Relaxed structures: P-3m1 CaMg2N2(0001) on F-43m GaN(110)

5 cells of CaMg2N2(0001) on 4 of GaN(110), with [1-100] along [1-10]; the film is strained by +4.2% and +2.1% in the plane and −1.8% along its normal. The learned potential PET-MAD placed the film on the substrate, for up to three pairs of terminations. DFT then relaxed up to 6 Å on each side of the interface, with the rest of the substrate held and the rest of the film rigid, and the same atoms of each slab alone.

The interface (15 Ca, 48 Ga, 30 Mg and 78 N atoms), relaxed in r2SCAN+rVV10:
171
Lattice="-6.359 0 0 -3.1795 -8.993 0 0 0 50.4" pbc="T T F"
N -6.356 -5.631 7.459
N -3.177 -5.631 7.459
N -6.356 -1.135 7.459
N -3.177 -1.135 7.459
Ga -7.947 -6.527 7.687
Ga -4.767 -6.527 7.687
Ga -4.767 -2.031 7.687
Ga -1.588 -2.031 7.687
Ga -6.357 -8.978 9.017
Ga -3.178 -8.978 9.017
Ga -6.357 -4.481 9.017
Ga -3.178 -4.481 9.017
N -7.947 -7.877 9.057
N -4.768 -7.877 9.057
N -4.768 -3.381 9.057
N -1.588 -3.381 9.057
N -6.358 -5.611 10.641
N -3.179 -5.611 10.641
N -6.358 -1.115 10.641
N -3.179 -1.115 10.641
Ga -7.948 -6.735 10.668
Ga -4.768 -6.735 10.668
Ga -4.768 -2.239 10.668
Ga -1.589 -2.239 10.668
N -7.949 -7.869 12.234
N -4.769 -7.869 12.234
Ga -6.359 -4.497 12.234
Ga -3.18 -4.497 12.234
N -4.769 -3.372 12.234
N -1.59 -3.372 12.234
Ga -3.179 0 12.234
Ga 0 0 12.234
Ga -7.949 -6.745 13.824
Ga -4.769 -6.745 13.824
N -6.359 -5.621 13.824
N -3.179 -5.621 13.824
Ga -4.769 -2.248 13.824
Ga -1.59 -2.248 13.824
N -6.359 -1.124 13.824
N -3.179 -1.124 13.824
N -7.949 -7.869 15.414
N -4.769 -7.869 15.414
Ga -6.359 -4.497 15.414
Ga -3.18 -4.497 15.414
N -4.769 -3.372 15.414
N -1.59 -3.372 15.414
Ga -3.179 0 15.414
Ga 0 0 15.414
Ga -7.949 -6.745 17.004
Ga -4.769 -6.745 17.004
N -6.359 -5.621 17.004
N -3.179 -5.621 17.004
Ga -4.769 -2.248 17.004
Ga -1.59 -2.248 17.004
N -6.359 -1.124 17.004
N -3.179 -1.124 17.004
N -7.949 -7.869 18.593
N -4.769 -7.869 18.593
Ga -6.359 -4.497 18.593
Ga -3.18 -4.497 18.593
N -4.769 -3.372 18.593
N -1.59 -3.372 18.593
Ga -3.179 0 18.593
Ga 0 0 18.593
N -3.181 -1.145 20.149
Ga -7.953 -6.737 20.179
Ga -4.767 -6.735 20.171
N -6.361 -5.617 20.202
N -3.179 -5.617 20.179
Ga -4.781 -2.259 20.185
Ga -1.579 -2.252 20.17
N -6.358 -1.115 20.2
Ga -6.359 -8.979 21.673
N -4.775 -7.855 21.749
N -1.585 -3.376 21.739
Ga -3.185 -8.992 21.811
N -7.948 -7.87 21.764
Ga -6.364 -4.502 21.816
Ga -3.173 -4.489 21.769
N -4.772 -3.386 21.76
Ga -4.768 -6.684 23.334
N -3.154 -5.65 23.345
Ga -1.595 -2.255 23.321
N -3.19 -1.145 23.25
Ga -7.948 -6.751 23.362
Ga -4.767 -2.279 23.374
N -6.35 -1.138 23.414
N -6.383 -5.601 23.473
Ga -6.321 -8.783 24.526
N -4.744 -7.894 24.81
N -4.712 -3.424 24.863
N -1.675 -3.318 24.871
N -7.914 -7.904 25.002
Ga -3.153 -4.563 24.955
Ga -0.016 -0.01 25.043
Ga -6.396 -4.245 25.066
Mg -7.708 -6.298 26.562
Mg -1.412 -2.262 26.622
Mg -4.601 -7.256 26.687
Mg -4.512 -3.58 26.849
N -3.322 -5.491 26.851
Mg -4.367 -0.3 26.938
N -0.159 -0.436 27.038
N -6.54 -4.122 27.25
N -3.36 -2.044 27.673
N -6.543 -7.561 27.751
Ca -2.295 -3.985 28.796
Ca -5.664 -5.691 28.934
Ca -2.237 -0.332 28.915
Ca -5.49 -2.106 29.05
Ca -8.597 -7.559 29.124
N -7.656 -5.732 30.544
N -4.491 -3.934 30.537
N -4.405 -7.532 30.564
N -1.236 -2.13 30.556
N -4.496 -0.33 30.581
Mg -3.36 -2.146 31.047
Mg -6.521 -7.547 31.087
Mg -3.414 -5.702 31.097
Mg -6.593 -3.93 31.116
Mg -0.218 -0.34 31.154
Mg -4.463 -7.529 32.762
Mg -7.642 -5.731 32.762
Mg -4.463 -3.932 32.762
Mg -1.283 -2.133 32.762
Mg -4.463 -0.335 32.762
N -6.571 -7.529 33.312
N -3.392 -5.731 33.312
N -6.571 -3.932 33.312
N -3.392 -2.133 33.312
N -0.212 -0.335 33.312
Ca -8.699 -7.529 34.901
Ca -5.519 -5.731 34.901
Ca -2.34 -3.932 34.901
Ca -5.519 -2.133 34.901
Ca -2.34 -0.335 34.901
N -4.469 -7.528 36.489
N -7.648 -5.73 36.489
N -4.469 -3.931 36.489
N -1.289 -2.132 36.489
N -4.469 -0.334 36.489
Mg -6.576 -7.529 37.038
Mg -3.397 -5.73 37.038
Mg -6.576 -3.931 37.038
Mg -3.397 -2.133 37.038
Mg -0.217 -0.334 37.038
Mg -4.473 -7.529 38.689
Mg -7.653 -5.731 38.689
Mg -4.473 -3.932 38.689
Mg -1.294 -2.134 38.689
Mg -4.473 -0.335 38.689
N -6.583 -7.53 39.227
N -3.403 -5.731 39.227
N -6.583 -3.933 39.227
N -3.403 -2.134 39.227
N -0.224 -0.336 39.227
Ca -8.725 -7.527 40.821
Ca -5.546 -5.728 40.821
Ca -2.366 -3.929 40.821
Ca -5.546 -2.131 40.821
Ca -2.366 -0.332 40.821
N -4.516 -7.527 42.401
N -7.695 -5.729 42.401
N -4.516 -3.93 42.401
N -1.336 -2.132 42.401
N -4.516 -0.333 42.401
Mg -6.634 -7.527 42.968
Mg -3.454 -5.728 42.968
Mg -6.634 -3.93 42.968
Mg -3.454 -2.131 42.968
Mg -0.275 -0.332 42.968

The strained slab of P-3m1 CaMg2N2(0001) alone (15 Ca, 30 Mg and 30 N atoms), relaxed in r2SCAN+rVV10:
75
Lattice="-6.359 0 0 -3.1795 -8.993 0 0 0 30.24" pbc="T T F"
Mg -4.406 -7.533 7.046
Mg -7.585 -5.735 7.046
Mg -4.406 -3.937 7.046
Mg -1.226 -2.138 7.046
Mg -4.405 -0.339 7.046
N -6.525 -7.533 7.625
N -3.345 -5.735 7.625
N -6.525 -3.936 7.625
N -3.345 -2.138 7.625
N -0.166 -0.339 7.626
Ca -8.667 -7.533 9.189
Ca -5.489 -5.734 9.19
Ca -2.308 -3.935 9.189
Ca -5.489 -2.136 9.188
Ca -2.307 -0.338 9.189
N -4.458 -7.532 10.777
N -7.637 -5.734 10.776
N -4.457 -3.935 10.777
N -1.278 -2.136 10.776
N -4.458 -0.338 10.777
Mg -6.567 -7.532 11.326
Mg -3.388 -5.734 11.325
Mg -6.567 -3.935 11.326
Mg -3.389 -2.136 11.325
Mg -0.208 -0.338 11.326
Mg -4.464 -7.532 12.982
Mg -7.643 -5.733 12.982
Mg -4.464 -3.935 12.982
Mg -1.284 -2.136 12.982
Mg -4.464 -0.337 12.982
N -6.572 -7.532 13.531
N -3.393 -5.733 13.531
N -6.572 -3.935 13.531
N -3.393 -2.136 13.531
N -0.213 -0.337 13.531
Ca -8.7 -7.532 15.12
Ca -5.52 -5.733 15.12
Ca -2.341 -3.935 15.12
Ca -5.52 -2.136 15.12
Ca -2.341 -0.338 15.12
N -4.47 -7.531 16.708
N -7.649 -5.732 16.708
N -4.47 -3.934 16.708
N -1.29 -2.135 16.708
N -4.47 -0.337 16.708
Mg -6.577 -7.531 17.257
Mg -3.398 -5.733 17.257
Mg -6.577 -3.934 17.257
Mg -3.398 -2.136 17.257
Mg -0.218 -0.337 17.257
Mg -4.474 -7.532 18.908
Mg -7.654 -5.734 18.908
Mg -4.474 -3.935 18.908
Mg -1.294 -2.136 18.908
Mg -4.474 -0.338 18.908
N -6.584 -7.533 19.446
N -3.404 -5.734 19.446
N -6.584 -3.936 19.446
N -3.404 -2.137 19.446
N -0.225 -0.338 19.446
Ca -8.726 -7.529 21.041
Ca -5.547 -5.731 21.041
Ca -2.367 -3.932 21.041
Ca -5.547 -2.134 21.041
Ca -2.367 -0.335 21.041
N -4.516 -7.53 22.62
N -7.696 -5.732 22.62
N -4.516 -3.933 22.62
N -1.337 -2.134 22.62
N -4.516 -0.336 22.62
Mg -6.635 -7.529 23.188
Mg -3.455 -5.731 23.188
Mg -6.635 -3.932 23.188
Mg -3.455 -2.134 23.188
Mg -0.276 -0.335 23.188
